Relaxed structures from a DFT study of these cases:
- a single Ti adatom on Ru(0001)
- a 2-atom Ti cluster on Ru(0001)
- a 3-atom Ti cluster on Ru(0001)
- a 4-atom Ti cluster on Ru(0001)
- a 5-atom Ti cluster on Ru(0001)
- a 6-atom Ti cluster on Ru(0001)

They can include metastable forms and reference structures, such as a clean host or a free molecule. Learned potentials proposed many of the starting structures, and made any amorphous part.

A slab (Ru64Ti4, net moment 4.1 μB), relaxed in RPBE with the first 32 atoms held:
68
Lattice="10.9376 0 0 5.4688 9.4723 0 0 0 25.2491" pbc="T T F"
Ru 0 0 2.028
Ru 2.735 0 2.028
Ru 5.469 0 2.028
Ru 8.203 0 2.028
Ru 1.367 2.368 2.028
Ru 4.102 2.368 2.028
Ru 6.837 2.368 2.028
Ru 9.57 2.368 2.028
Ru 2.735 4.737 2.028
Ru 5.469 4.737 2.028
Ru 8.203 4.737 2.028
Ru 10.937 4.737 2.028
Ru 4.102 7.104 2.028
Ru 6.836 7.104 2.028
Ru 9.57 7.104 2.028
Ru 12.305 7.104 2.028
Ru 2.735 1.579 4.185
Ru 5.469 1.579 4.185
Ru 8.203 1.579 4.185
Ru 10.937 1.579 4.185
Ru 4.102 3.947 4.185
Ru 6.836 3.947 4.185
Ru 9.57 3.947 4.185
Ru 12.305 3.947 4.185
Ru 5.469 6.315 4.185
Ru 8.203 6.315 4.185
Ru 10.937 6.315 4.185
Ru 13.672 6.315 4.185
Ru 6.837 8.683 4.185
Ru 9.57 8.683 4.185
Ru 12.305 8.683 4.185
Ru 15.039 8.683 4.185
Ru 2.727 0.015 6.319
Ru 5.476 0.015 6.319
Ru 8.213 0.006 6.316
Ru 10.927 0.006 6.315
Ru 1.374 2.372 6.326
Ru 4.101 2.372 6.346
Ru 6.828 2.372 6.326
Ru 9.57 2.356 6.315
Ru 2.737 4.734 6.346
Ru 5.465 4.734 6.346
Ru 8.193 4.723 6.318
Ru 10.947 4.722 6.318
Ru 4.101 7.096 6.326
Ru 6.819 7.102 6.318
Ru 9.57 7.104 6.325
Ru 12.321 7.103 6.319
Ru 2.733 1.569 8.435
Ru 5.469 1.569 8.435
Ru 4.101 3.947 8.416
Ru 6.844 3.951 8.435
Ru 9.57 4.032 8.445
Ru 12.296 3.951 8.435
Ru 5.476 6.32 8.435
Ru 8.197 6.312 8.407
Ru 10.943 6.312 8.407
Ru 13.664 6.32 8.435
Ru 6.909 8.64 8.446
Ru 12.231 8.64 8.445
Ru 9.57 8.689 8.407
Ru 8.156 1.606 8.569
Ru 10.985 1.606 8.569
Ru 15.039 8.628 8.569
Ti 9.572 2.546 10.395
Ti 5.624 9.385 10.395
Ti 13.521 9.385 10.394
Ti 9.572 0.79 12.58

A slab (Ru64Ti4, net moment 3.6 μB), relaxed in PBEsol with the first 32 atoms held:
68
Lattice="10.7644 0 0 5.3822 9.3222 0 0 0 24.8492" pbc="T T F"
Ru 0 0 1.996
Ru 2.692 0 1.996
Ru 5.382 0 1.996
Ru 8.073 0 1.996
Ru 1.345 2.33 1.996
Ru 4.037 2.33 1.996
Ru 6.728 2.33 1.996
Ru 9.419 2.33 1.996
Ru 2.692 4.662 1.996
Ru 5.382 4.662 1.996
Ru 8.073 4.662 1.996
Ru 10.764 4.662 1.996
Ru 4.037 6.992 1.996
Ru 6.728 6.992 1.996
Ru 9.419 6.992 1.996
Ru 12.11 6.992 1.996
Ru 2.692 1.554 4.119
Ru 5.382 1.554 4.119
Ru 8.073 1.554 4.119
Ru 10.764 1.554 4.119
Ru 4.037 3.884 4.119
Ru 6.728 3.884 4.119
Ru 9.419 3.884 4.119
Ru 12.11 3.884 4.119
Ru 5.382 6.215 4.119
Ru 8.073 6.215 4.119
Ru 10.764 6.215 4.119
Ru 13.456 6.215 4.119
Ru 6.728 8.546 4.119
Ru 9.419 8.546 4.119
Ru 12.11 8.546 4.119
Ru 14.801 8.546 4.119
Ru 2.685 0.014 6.222
Ru 5.387 0.014 6.222
Ru 8.084 0.006 6.219
Ru 10.753 0.006 6.218
Ru 1.352 2.335 6.228
Ru 4.036 2.333 6.246
Ru 6.72 2.335 6.228
Ru 9.418 2.317 6.219
Ru 8.064 4.65 6.222
Ru 10.773 4.649 6.221
Ru 2.693 4.66 6.246
Ru 5.379 4.66 6.246
Ru 4.036 6.983 6.228
Ru 6.713 6.989 6.222
Ru 9.418 6.992 6.227
Ru 12.124 6.989 6.222
Ru 2.692 1.546 8.309
Ru 5.381 1.546 8.309
Ru 4.036 3.884 8.288
Ru 6.733 3.889 8.308
Ru 12.104 3.889 8.309
Ru 9.419 3.962 8.314
Ru 5.389 6.217 8.308
Ru 8.067 6.211 8.283
Ru 10.77 6.211 8.283
Ru 13.448 6.217 8.309
Ru 6.795 8.506 8.314
Ru 12.042 8.506 8.314
Ru 9.418 8.552 8.283
Ru 8.028 1.58 8.417
Ru 10.809 1.58 8.417
Ru 14.801 8.493 8.417
Ti 9.421 2.516 10.226
Ti 5.544 9.232 10.226
Ti 13.297 9.231 10.226
Ti 9.419 0.778 12.27

A slab (Ru64Ti5, net moment 0.9 μB), relaxed in r2SCAN+rVV10 with the first 32 atoms held:
69
Lattice="10.7864 0 0 5.3932 9.3413 0 0 0 24.9" pbc="T T F"
Ru 0 0 2
Ru 2.697 0 2
Ru 5.393 0 2
Ru 8.09 0 2
Ru 1.348 2.335 2
Ru 4.045 2.335 2
Ru 6.742 2.335 2
Ru 9.438 2.335 2
Ru 2.697 4.671 2
Ru 5.393 4.671 2
Ru 8.09 4.671 2
Ru 10.786 4.671 2
Ru 4.045 7.006 2
Ru 6.742 7.006 2
Ru 9.438 7.006 2
Ru 12.135 7.006 2
Ru 2.697 1.557 4.127
Ru 5.393 1.557 4.127
Ru 8.09 1.557 4.127
Ru 10.786 1.557 4.127
Ru 4.045 3.892 4.127
Ru 6.742 3.892 4.127
Ru 9.438 3.892 4.127
Ru 12.135 3.892 4.127
Ru 5.393 6.228 4.127
Ru 8.09 6.228 4.127
Ru 10.786 6.228 4.127
Ru 13.483 6.228 4.127
Ru 6.742 8.563 4.127
Ru 9.438 8.563 4.127
Ru 12.135 8.563 4.127
Ru 14.831 8.563 4.127
Ru 2.694 0.005 6.245
Ru 5.396 0.005 6.245
Ru 1.362 2.321 6.242
Ru 6.728 2.321 6.242
Ru 9.438 2.32 6.214
Ru 2.698 4.671 6.243
Ru 5.392 4.671 6.242
Ru 8.076 4.663 6.208
Ru 10.8 4.663 6.208
Ru 6.726 7.009 6.22
Ru 9.438 7.037 6.195
Ru 12.15 7.009 6.22
Ru 14.831 7.023 6.247
Ru 13.488 9.335 6.229
Ru 16.175 9.335 6.229
Ru 4.045 2.34 6.26
Ru 2.713 1.565 8.321
Ru 5.377 1.565 8.321
Ru 4.045 3.901 8.321
Ru 6.743 3.895 8.319
Ru 9.438 3.889 8.289
Ru 12.133 3.895 8.319
Ru 8.154 6.185 8.333
Ru 10.721 6.184 8.332
Ru 9.438 8.586 8.345
Ru 8.079 1.648 8.367
Ru 10.797 1.647 8.368
Ru 5.409 6.172 8.464
Ru 13.464 6.173 8.465
Ru 6.801 8.591 8.458
Ru 12.075 8.592 8.458
Ru 14.832 8.608 8.509
Ti 0.273 0.308 10.211
Ti 7.821 0.31 10.211
Ti 7.11 6.812 10.17
Ti 11.758 6.822 10.17
Ti 4.042 6.948 10.245

A slab (Ru64Ti5, net moment 3 μB), relaxed in r2SCAN+rVV10 with the first 32 atoms held:
69
Lattice="10.7864 0 0 5.3932 9.3413 0 0 0 24.9" pbc="T T F"
Ru 0 0 2
Ru 2.697 0 2
Ru 5.393 0 2
Ru 8.09 0 2
Ru 1.348 2.335 2
Ru 4.045 2.335 2
Ru 6.742 2.335 2
Ru 9.438 2.335 2
Ru 2.697 4.671 2
Ru 5.393 4.671 2
Ru 8.09 4.671 2
Ru 10.786 4.671 2
Ru 4.045 7.006 2
Ru 6.742 7.006 2
Ru 9.438 7.006 2
Ru 12.135 7.006 2
Ru 2.697 1.557 4.127
Ru 5.393 1.557 4.127
Ru 8.09 1.557 4.127
Ru 10.786 1.557 4.127
Ru 4.045 3.892 4.127
Ru 6.742 3.892 4.127
Ru 9.438 3.892 4.127
Ru 12.135 3.892 4.127
Ru 5.393 6.228 4.127
Ru 8.09 6.228 4.127
Ru 10.786 6.228 4.127
Ru 13.483 6.228 4.127
Ru 6.742 8.563 4.127
Ru 9.438 8.563 4.127
Ru 12.135 8.563 4.127
Ru 14.831 8.563 4.127
Ru 2.685 0 6.233
Ru 4.035 2.329 6.221
Ru 6.768 2.323 6.224
Ru 9.429 2.329 6.241
Ru 5.395 4.683 6.222
Ru 8.095 4.674 6.228
Ru 10.795 4.675 6.212
Ru 13.469 4.67 6.237
Ru 6.743 7.011 6.236
Ru 9.449 7.003 6.231
Ru 12.124 7.009 6.247
Ru 14.822 7.023 6.24
Ru 10.791 9.329 6.219
Ru 13.492 9.337 6.244
Ru 0.009 0 6.253
Ru 12.129 2.336 6.252
Ru 10.786 1.545 8.301
Ru 2.691 1.573 8.309
Ru 5.381 1.642 8.325
Ru 9.517 3.829 8.35
Ru 4.042 3.893 8.301
Ru 12.137 3.905 8.324
Ru 5.38 6.227 8.313
Ru 13.561 6.181 8.34
Ru 6.754 8.55 8.327
Ru 14.855 8.567 8.315
Ru 8.092 1.551 8.355
Ru 6.674 3.856 8.354
Ru 8.039 6.225 8.438
Ru 9.433 8.642 8.414
Ru 10.748 6.179 8.468
Ru 12.199 8.575 8.455
Ti 8.125 4.442 10.112
Ti 5.64 0.29 10.244
Ti 12.139 6.812 10.226
Ti 9.174 7.367 10.305
Ti 10.572 7.825 12.512

A slab (Ru64Ti5), relaxed in RPBE with the first 32 atoms held:
69
Lattice="10.9376 0 0 5.4688 9.4723 0 0 0 25.2491" pbc="T T F"
Ru 0 0 2.028
Ru 2.735 0 2.028
Ru 5.469 0 2.028
Ru 8.203 0 2.028
Ru 1.367 2.368 2.028
Ru 4.102 2.368 2.028
Ru 6.837 2.368 2.028
Ru 9.57 2.368 2.028
Ru 2.735 4.737 2.028
Ru 5.469 4.737 2.028
Ru 8.203 4.737 2.028
Ru 10.937 4.737 2.028
Ru 4.102 7.104 2.028
Ru 6.836 7.104 2.028
Ru 9.57 7.104 2.028
Ru 12.305 7.104 2.028
Ru 2.735 1.579 4.185
Ru 5.469 1.579 4.185
Ru 8.203 1.579 4.185
Ru 10.937 1.579 4.185
Ru 4.102 3.947 4.185
Ru 6.836 3.947 4.185
Ru 9.57 3.947 4.185
Ru 12.305 3.947 4.185
Ru 5.469 6.315 4.185
Ru 8.203 6.315 4.185
Ru 10.937 6.315 4.185
Ru 13.672 6.315 4.185
Ru 6.837 8.683 4.185
Ru 9.57 8.683 4.185
Ru 12.305 8.683 4.185
Ru 15.039 8.683 4.185
Ru 2.732 0.006 6.33
Ru 5.471 0.005 6.33
Ru 1.38 2.354 6.328
Ru 6.823 2.354 6.328
Ru 9.57 2.353 6.298
Ru 2.736 4.737 6.326
Ru 5.467 4.737 6.326
Ru 8.19 4.729 6.293
Ru 10.951 4.729 6.293
Ru 6.821 7.107 6.302
Ru 9.57 7.136 6.281
Ru 12.319 7.107 6.303
Ru 15.039 7.123 6.335
Ru 13.678 9.466 6.312
Ru 16.401 9.467 6.311
Ru 4.102 2.373 6.351
Ru 2.751 1.586 8.434
Ru 5.453 1.587 8.434
Ru 9.57 3.947 8.399
Ru 4.101 3.954 8.429
Ru 6.839 3.952 8.43
Ru 12.302 3.952 8.43
Ru 8.191 1.669 8.488
Ru 10.95 1.67 8.488
Ru 8.265 6.274 8.454
Ru 10.877 6.274 8.454
Ru 9.57 8.705 8.457
Ru 5.485 6.257 8.585
Ru 13.658 6.257 8.583
Ru 6.895 8.718 8.577
Ru 12.245 8.716 8.579
Ru 15.039 8.73 8.637
Ti 0.288 0.317 10.346
Ti 7.917 0.316 10.346
Ti 7.213 6.932 10.312
Ti 11.933 6.924 10.312
Ti 4.102 7.037 10.376

A slab (Ru64Ti5), relaxed in PBEsol with the first 32 atoms held:
69
Lattice="10.7644 0 0 5.3822 9.3222 0 0 0 24.8492" pbc="T T F"
Ru 0 0 1.996
Ru 2.692 0 1.996
Ru 5.382 0 1.996
Ru 8.073 0 1.996
Ru 1.345 2.33 1.996
Ru 4.037 2.33 1.996
Ru 6.728 2.33 1.996
Ru 9.419 2.33 1.996
Ru 2.692 4.662 1.996
Ru 5.382 4.662 1.996
Ru 8.073 4.662 1.996
Ru 10.764 4.662 1.996
Ru 4.037 6.992 1.996
Ru 6.728 6.992 1.996
Ru 9.419 6.992 1.996
Ru 12.11 6.992 1.996
Ru 2.692 1.554 4.119
Ru 5.382 1.554 4.119
Ru 8.073 1.554 4.119
Ru 10.764 1.554 4.119
Ru 4.037 3.884 4.119
Ru 6.728 3.884 4.119
Ru 9.419 3.884 4.119
Ru 12.11 3.884 4.119
Ru 5.382 6.215 4.119
Ru 8.073 6.215 4.119
Ru 10.764 6.215 4.119
Ru 13.456 6.215 4.119
Ru 6.728 8.546 4.119
Ru 9.419 8.546 4.119
Ru 12.11 8.546 4.119
Ru 14.801 8.546 4.119
Ru 2.69 0.005 6.232
Ru 5.384 0.005 6.232
Ru 1.358 2.319 6.231
Ru 6.716 2.319 6.231
Ru 9.419 2.317 6.203
Ru 2.691 4.661 6.228
Ru 5.382 4.661 6.228
Ru 8.06 4.655 6.197
Ru 10.777 4.654 6.197
Ru 6.713 6.995 6.207
Ru 9.419 7.023 6.186
Ru 12.124 6.995 6.207
Ru 14.801 7.01 6.238
Ru 13.461 9.316 6.216
Ru 16.142 9.316 6.216
Ru 4.037 2.335 6.252
Ru 2.706 1.563 8.308
Ru 5.367 1.563 8.308
Ru 4.036 3.89 8.303
Ru 6.729 3.889 8.306
Ru 9.419 3.884 8.276
Ru 12.108 3.889 8.306
Ru 8.133 6.175 8.321
Ru 10.704 6.175 8.321
Ru 9.419 8.567 8.332
Ru 8.063 1.641 8.354
Ru 10.775 1.64 8.354
Ru 5.396 6.16 8.438
Ru 13.441 6.16 8.437
Ru 6.784 8.576 8.431
Ru 12.054 8.576 8.432
Ru 14.801 8.588 8.484
Ti 0.283 0.306 10.183
Ti 7.794 0.308 10.183
Ti 7.089 6.811 10.151
Ti 11.745 6.814 10.152
Ti 4.034 6.93 10.208

A slab (Ru64Ti5, net moment 3.6 μB), relaxed in RPBE with the first 32 atoms held:
69
Lattice="10.9376 0 0 5.4688 9.4723 0 0 0 25.2491" pbc="T T F"
Ru 0 0 2.028
Ru 2.735 0 2.028
Ru 5.469 0 2.028
Ru 8.203 0 2.028
Ru 1.367 2.368 2.028
Ru 4.102 2.368 2.028
Ru 6.837 2.368 2.028
Ru 9.57 2.368 2.028
Ru 2.735 4.737 2.028
Ru 5.469 4.737 2.028
Ru 8.203 4.737 2.028
Ru 10.937 4.737 2.028
Ru 4.102 7.104 2.028
Ru 6.836 7.104 2.028
Ru 9.57 7.104 2.028
Ru 12.305 7.104 2.028
Ru 2.735 1.579 4.185
Ru 5.469 1.579 4.185
Ru 8.203 1.579 4.185
Ru 10.937 1.579 4.185
Ru 4.102 3.947 4.185
Ru 6.836 3.947 4.185
Ru 9.57 3.947 4.185
Ru 12.305 3.947 4.185
Ru 5.469 6.315 4.185
Ru 8.203 6.315 4.185
Ru 10.937 6.315 4.185
Ru 13.672 6.315 4.185
Ru 6.837 8.683 4.185
Ru 9.57 8.683 4.185
Ru 12.305 8.683 4.185
Ru 15.039 8.683 4.185
Ru 0.008 -0.001 6.34
Ru 2.723 0 6.319
Ru 4.092 2.362 6.307
Ru 6.861 2.356 6.309
Ru 9.56 2.362 6.33
Ru 12.3 2.37 6.34
Ru 8.21 4.739 6.314
Ru 10.945 4.742 6.297
Ru 13.657 4.735 6.323
Ru 5.469 4.75 6.306
Ru 6.838 7.109 6.322
Ru 9.581 7.103 6.316
Ru 12.292 7.107 6.332
Ru 15.029 7.123 6.329
Ru 10.941 9.459 6.304
Ru 13.681 9.469 6.33
Ru 2.73 1.599 8.42
Ru 10.938 1.568 8.414
Ru 5.46 1.654 8.435
Ru 4.099 3.945 8.41
Ru 12.307 3.963 8.436
Ru 5.454 6.316 8.424
Ru 6.849 8.668 8.439
Ru 15.06 8.686 8.428
Ru 8.199 1.571 8.47
Ru 6.764 3.91 8.47
Ru 9.65 3.884 8.468
Ru 13.749 6.27 8.451
Ru 9.56 8.764 8.537
Ru 8.154 6.313 8.557
Ru 10.904 6.269 8.587
Ru 12.367 8.696 8.567
Ti 8.218 4.497 10.242
Ti 5.746 0.277 10.418
Ti 12.306 6.928 10.401
Ti 9.312 7.466 10.447
Ti 10.914 7.988 12.612

A slab (Ru64Ti5, net moment 3 μB), relaxed in PBEsol with the first 32 atoms held:
69
Lattice="10.7644 0 0 5.3822 9.3222 0 0 0 24.8492" pbc="T T F"
Ru 0 0 1.996
Ru 2.692 0 1.996
Ru 5.382 0 1.996
Ru 8.073 0 1.996
Ru 1.345 2.33 1.996
Ru 4.037 2.33 1.996
Ru 6.728 2.33 1.996
Ru 9.419 2.33 1.996
Ru 2.692 4.662 1.996
Ru 5.382 4.662 1.996
Ru 8.073 4.662 1.996
Ru 10.764 4.662 1.996
Ru 4.037 6.992 1.996
Ru 6.728 6.992 1.996
Ru 9.419 6.992 1.996
Ru 12.11 6.992 1.996
Ru 2.692 1.554 4.119
Ru 5.382 1.554 4.119
Ru 8.073 1.554 4.119
Ru 10.764 1.554 4.119
Ru 4.037 3.884 4.119
Ru 6.728 3.884 4.119
Ru 9.419 3.884 4.119
Ru 12.11 3.884 4.119
Ru 5.382 6.215 4.119
Ru 8.073 6.215 4.119
Ru 10.764 6.215 4.119
Ru 13.456 6.215 4.119
Ru 6.728 8.546 4.119
Ru 9.419 8.546 4.119
Ru 12.11 8.546 4.119
Ru 14.801 8.546 4.119
Ru 0.007 0 6.242
Ru 2.68 -0.001 6.221
Ru 4.029 2.327 6.211
Ru 6.752 2.32 6.21
Ru 9.409 2.326 6.233
Ru 12.107 2.332 6.241
Ru 5.382 4.675 6.209
Ru 8.079 4.664 6.222
Ru 10.772 4.665 6.2
Ru 13.442 4.66 6.226
Ru 6.73 6.996 6.225
Ru 9.43 6.989 6.218
Ru 12.099 6.996 6.233
Ru 14.793 7.008 6.232
Ru 10.766 9.309 6.208
Ru 13.464 9.321 6.23
Ru 8.072 1.548 8.341
Ru 10.767 1.543 8.289
Ru 2.688 1.571 8.295
Ru 5.373 1.619 8.301
Ru 6.657 3.85 8.34
Ru 9.497 3.826 8.339
Ru 4.029 3.881 8.287
Ru 12.114 3.896 8.309
Ru 5.37 6.218 8.3
Ru 13.524 6.175 8.317
Ru 6.74 8.53 8.312
Ru 14.82 8.548 8.302
Ru 8.03 6.215 8.408
Ru 10.736 6.171 8.436
Ru 9.407 8.617 8.39
Ru 12.167 8.56 8.419
Ti 8.064 4.402 10.086
Ti 12.122 6.828 10.238
Ti 5.606 0.257 10.252
Ti 9.175 7.308 10.282
Ti 10.732 7.842 12.31

A slab (Ru64Ti6, net moment 1.4 μB), relaxed in r2SCAN+rVV10 with the first 32 atoms held:
70
Lattice="10.7864 0 0 5.3932 9.3413 0 0 0 24.9" pbc="T T F"
Ru 0 0 2
Ru 2.697 0 2
Ru 5.393 0 2
Ru 8.09 0 2
Ru 1.348 2.335 2
Ru 4.045 2.335 2
Ru 6.742 2.335 2
Ru 9.438 2.335 2
Ru 2.697 4.671 2
Ru 5.393 4.671 2
Ru 8.09 4.671 2
Ru 10.786 4.671 2
Ru 4.045 7.006 2
Ru 6.742 7.006 2
Ru 9.438 7.006 2
Ru 12.135 7.006 2
Ru 2.697 1.557 4.127
Ru 5.393 1.557 4.127
Ru 8.09 1.557 4.127
Ru 10.786 1.557 4.127
Ru 4.045 3.892 4.127
Ru 6.742 3.892 4.127
Ru 9.438 3.892 4.127
Ru 12.135 3.892 4.127
Ru 5.393 6.228 4.127
Ru 8.09 6.228 4.127
Ru 10.786 6.228 4.127
Ru 13.483 6.228 4.127
Ru 6.742 8.563 4.127
Ru 9.438 8.563 4.127
Ru 12.135 8.563 4.127
Ru 14.831 8.563 4.127
Ru 2.697 0.016 6.219
Ru 5.389 0.012 6.244
Ru 8.08 0.011 6.216
Ru 6.736 2.329 6.242
Ru 12.125 2.347 6.232
Ru 9.437 2.356 6.247
Ru 2.711 4.674 6.202
Ru 5.39 4.659 6.211
Ru 8.095 4.664 6.225
Ru 6.767 6.984 6.189
Ru 12.111 7.001 6.249
Ru 14.816 7.001 6.208
Ru 5.395 9.328 6.171
Ru 4.059 2.335 6.25
Ru 10.786 4.662 6.269
Ru 9.446 7.009 6.25
Ru 8.113 6.221 8.328
Ru 10.772 6.231 8.336
Ru 13.482 6.242 8.316
Ru 5.388 6.307 8.329
Ru 6.678 8.521 8.316
Ru 14.813 8.558 8.298
Ru 8.15 1.514 8.388
Ru 10.763 1.468 8.389
Ru 4.016 3.949 8.441
Ru 6.797 3.937 8.429
Ru 9.426 3.925 8.426
Ru 12.174 3.988 8.397
Ru 12.198 8.513 8.364
Ru 2.648 1.59 8.45
Ru 9.396 8.517 8.45
Ru 5.406 1.554 8.553
Ti 11.162 2.822 10.137
Ti 7.144 2.472 10.21
Ti 5.438 5.104 10.168
Ti 10.82 9.025 10.187
Ti 7.564 9.317 10.192
Ti 3.841 2.478 10.279

A slab (Ru64Ti6, net moment 1.8 μB), relaxed in r2SCAN+rVV10 with the first 32 atoms held:
70
Lattice="10.7864 0 0 5.3932 9.3413 0 0 0 24.9" pbc="T T F"
Ru 0 0 2
Ru 2.697 0 2
Ru 5.393 0 2
Ru 8.09 0 2
Ru 1.348 2.335 2
Ru 4.045 2.335 2
Ru 6.742 2.335 2
Ru 9.438 2.335 2
Ru 2.697 4.671 2
Ru 5.393 4.671 2
Ru 8.09 4.671 2
Ru 10.786 4.671 2
Ru 4.045 7.006 2
Ru 6.742 7.006 2
Ru 9.438 7.006 2
Ru 12.135 7.006 2
Ru 2.697 1.557 4.127
Ru 5.393 1.557 4.127
Ru 8.09 1.557 4.127
Ru 10.786 1.557 4.127
Ru 4.045 3.892 4.127
Ru 6.742 3.892 4.127
Ru 9.438 3.892 4.127
Ru 12.135 3.892 4.127
Ru 5.393 6.228 4.127
Ru 8.09 6.228 4.127
Ru 10.786 6.228 4.127
Ru 13.483 6.228 4.127
Ru 6.742 8.563 4.127
Ru 9.438 8.563 4.127
Ru 12.135 8.563 4.127
Ru 14.831 8.563 4.127
Ru 2.698 0.004 6.245
Ru 5.393 0.004 6.245
Ru 1.352 2.335 6.245
Ru 6.739 2.335 6.245
Ru 9.438 2.316 6.22
Ru 2.699 4.668 6.245
Ru 5.391 4.668 6.245
Ru 8.058 4.652 6.182
Ru 10.819 4.652 6.182
Ru 6.725 7.016 6.219
Ru 9.438 7.044 6.183
Ru 12.152 7.016 6.22
Ru 14.832 7.021 6.245
Ru 13.496 9.334 6.245
Ru 16.167 9.334 6.245
Ru 4.045 2.336 6.26
Ru 2.705 1.562 8.316
Ru 5.386 1.562 8.316
Ru 4.045 3.884 8.316
Ru 6.736 3.889 8.346
Ru 12.142 3.889 8.347
Ru 9.438 3.954 8.314
Ru 8.143 6.197 8.314
Ru 10.734 6.197 8.315
Ru 9.439 8.57 8.347
Ru 8.041 1.604 8.454
Ru 10.836 1.604 8.454
Ru 5.41 6.162 8.454
Ru 13.468 6.162 8.454
Ru 6.807 8.583 8.454
Ru 12.07 8.583 8.454
Ru 14.832 8.563 8.536
Ti 9.441 2.802 10.175
Ti 7.148 6.777 10.175
Ti 11.734 6.774 10.175
Ti 0.223 0.129 10.27
Ti 7.865 0.132 10.27
Ti 4.047 6.747 10.27

A slab (Ru64Ti6, net moment 3.3 μB), relaxed in r2SCAN+rVV10 with the first 32 atoms held:
70
Lattice="10.7864 0 0 5.3932 9.3413 0 0 0 24.9" pbc="T T F"
Ru 0 0 2
Ru 2.697 0 2
Ru 5.393 0 2
Ru 8.09 0 2
Ru 1.348 2.335 2
Ru 4.045 2.335 2
Ru 6.742 2.335 2
Ru 9.438 2.335 2
Ru 2.697 4.671 2
Ru 5.393 4.671 2
Ru 8.09 4.671 2
Ru 10.786 4.671 2
Ru 4.045 7.006 2
Ru 6.742 7.006 2
Ru 9.438 7.006 2
Ru 12.135 7.006 2
Ru 2.697 1.557 4.127
Ru 5.393 1.557 4.127
Ru 8.09 1.557 4.127
Ru 10.786 1.557 4.127
Ru 4.045 3.892 4.127
Ru 6.742 3.892 4.127
Ru 9.438 3.892 4.127
Ru 12.135 3.892 4.127
Ru 5.393 6.228 4.127
Ru 8.09 6.228 4.127
Ru 10.786 6.228 4.127
Ru 13.483 6.228 4.127
Ru 6.742 8.563 4.127
Ru 9.438 8.563 4.127
Ru 12.135 8.563 4.127
Ru 14.831 8.563 4.127
Ru 8.101 0.01 6.233
Ru 4.026 2.326 6.228
Ru 6.74 2.328 6.203
Ru 5.396 4.669 6.238
Ru 8.098 4.677 6.212
Ru 10.784 4.662 6.238
Ru 13.473 4.672 6.208
Ru 6.744 7.024 6.242
Ru 9.441 7.005 6.233
Ru 12.133 7.003 6.223
Ru 14.825 7.011 6.211
Ru 8.088 9.34 6.24
Ru 10.787 9.337 6.222
Ru 10.776 0.007 6.263
Ru 9.455 2.321 6.254
Ru 12.117 2.336 6.255
Ru 2.698 1.545 8.318
Ru 5.387 1.647 8.318
Ru 4.046 3.883 8.296
Ru 6.743 3.897 8.304
Ru 5.405 6.228 8.301
Ru 8.024 6.19 8.344
Ru 13.556 6.179 8.309
Ru 6.757 8.564 8.327
Ru 10.803 1.549 8.38
Ru 8.057 1.615 8.422
Ru 9.373 3.872 8.392
Ru 12.213 3.857 8.391
Ru 10.789 6.204 8.437
Ru 14.891 8.503 8.418
Ru 9.419 8.592 8.439
Ru 12.163 8.578 8.407
Ti 8.556 0.264 10.229
Ti 10.798 4.338 10.192
Ti 5.485 0.208 10.255
Ti 9.33 7.028 10.267
Ti 12.38 6.981 10.259
Ti 11.148 7.731 12.376

A slab (Ru64Ti6, net moment 0.3 μB), relaxed in RPBE with the first 32 atoms held:
70
Lattice="10.9376 0 0 5.4688 9.4723 0 0 0 25.2491" pbc="T T F"
Ru 0 0 2.028
Ru 2.735 0 2.028
Ru 5.469 0 2.028
Ru 8.203 0 2.028
Ru 1.367 2.368 2.028
Ru 4.102 2.368 2.028
Ru 6.837 2.368 2.028
Ru 9.57 2.368 2.028
Ru 2.735 4.737 2.028
Ru 5.469 4.737 2.028
Ru 8.203 4.737 2.028
Ru 10.937 4.737 2.028
Ru 4.102 7.104 2.028
Ru 6.836 7.104 2.028
Ru 9.57 7.104 2.028
Ru 12.305 7.104 2.028
Ru 2.735 1.579 4.185
Ru 5.469 1.579 4.185
Ru 8.203 1.579 4.185
Ru 10.937 1.579 4.185
Ru 4.102 3.947 4.185
Ru 6.836 3.947 4.185
Ru 9.57 3.947 4.185
Ru 12.305 3.947 4.185
Ru 5.469 6.315 4.185
Ru 8.203 6.315 4.185
Ru 10.937 6.315 4.185
Ru 13.672 6.315 4.185
Ru 6.837 8.683 4.185
Ru 9.57 8.683 4.185
Ru 12.305 8.683 4.185
Ru 15.039 8.683 4.185
Ru 2.736 0.001 6.331
Ru 5.467 0.001 6.331
Ru 1.369 2.37 6.33
Ru 6.834 2.369 6.331
Ru 9.57 2.352 6.302
Ru 2.734 4.734 6.331
Ru 5.469 4.734 6.33
Ru 8.171 4.718 6.267
Ru 10.97 4.718 6.267
Ru 6.822 7.113 6.302
Ru 9.57 7.142 6.267
Ru 12.319 7.113 6.301
Ru 15.039 7.121 6.326
Ru 13.687 9.464 6.326
Ru 16.392 9.464 6.326
Ru 4.102 2.368 6.352
Ru 2.741 1.583 8.428
Ru 5.462 1.583 8.428
Ru 4.102 3.939 8.428
Ru 9.57 4.002 8.439
Ru 8.251 6.287 8.439
Ru 10.89 6.287 8.439
Ru 6.828 3.942 8.459
Ru 12.313 3.942 8.46
Ru 9.57 8.693 8.46
Ru 8.152 1.622 8.575
Ru 10.989 1.622 8.574
Ru 5.48 6.249 8.574
Ru 13.661 6.249 8.574
Ru 6.899 8.706 8.574
Ru 12.242 8.706 8.574
Ru 15.039 8.683 8.654
Ti 9.572 2.843 10.318
Ti 7.247 6.869 10.318
Ti 11.894 6.866 10.318
Ti 0.231 0.134 10.4
Ti 7.969 0.135 10.4
Ti 4.102 6.834 10.4
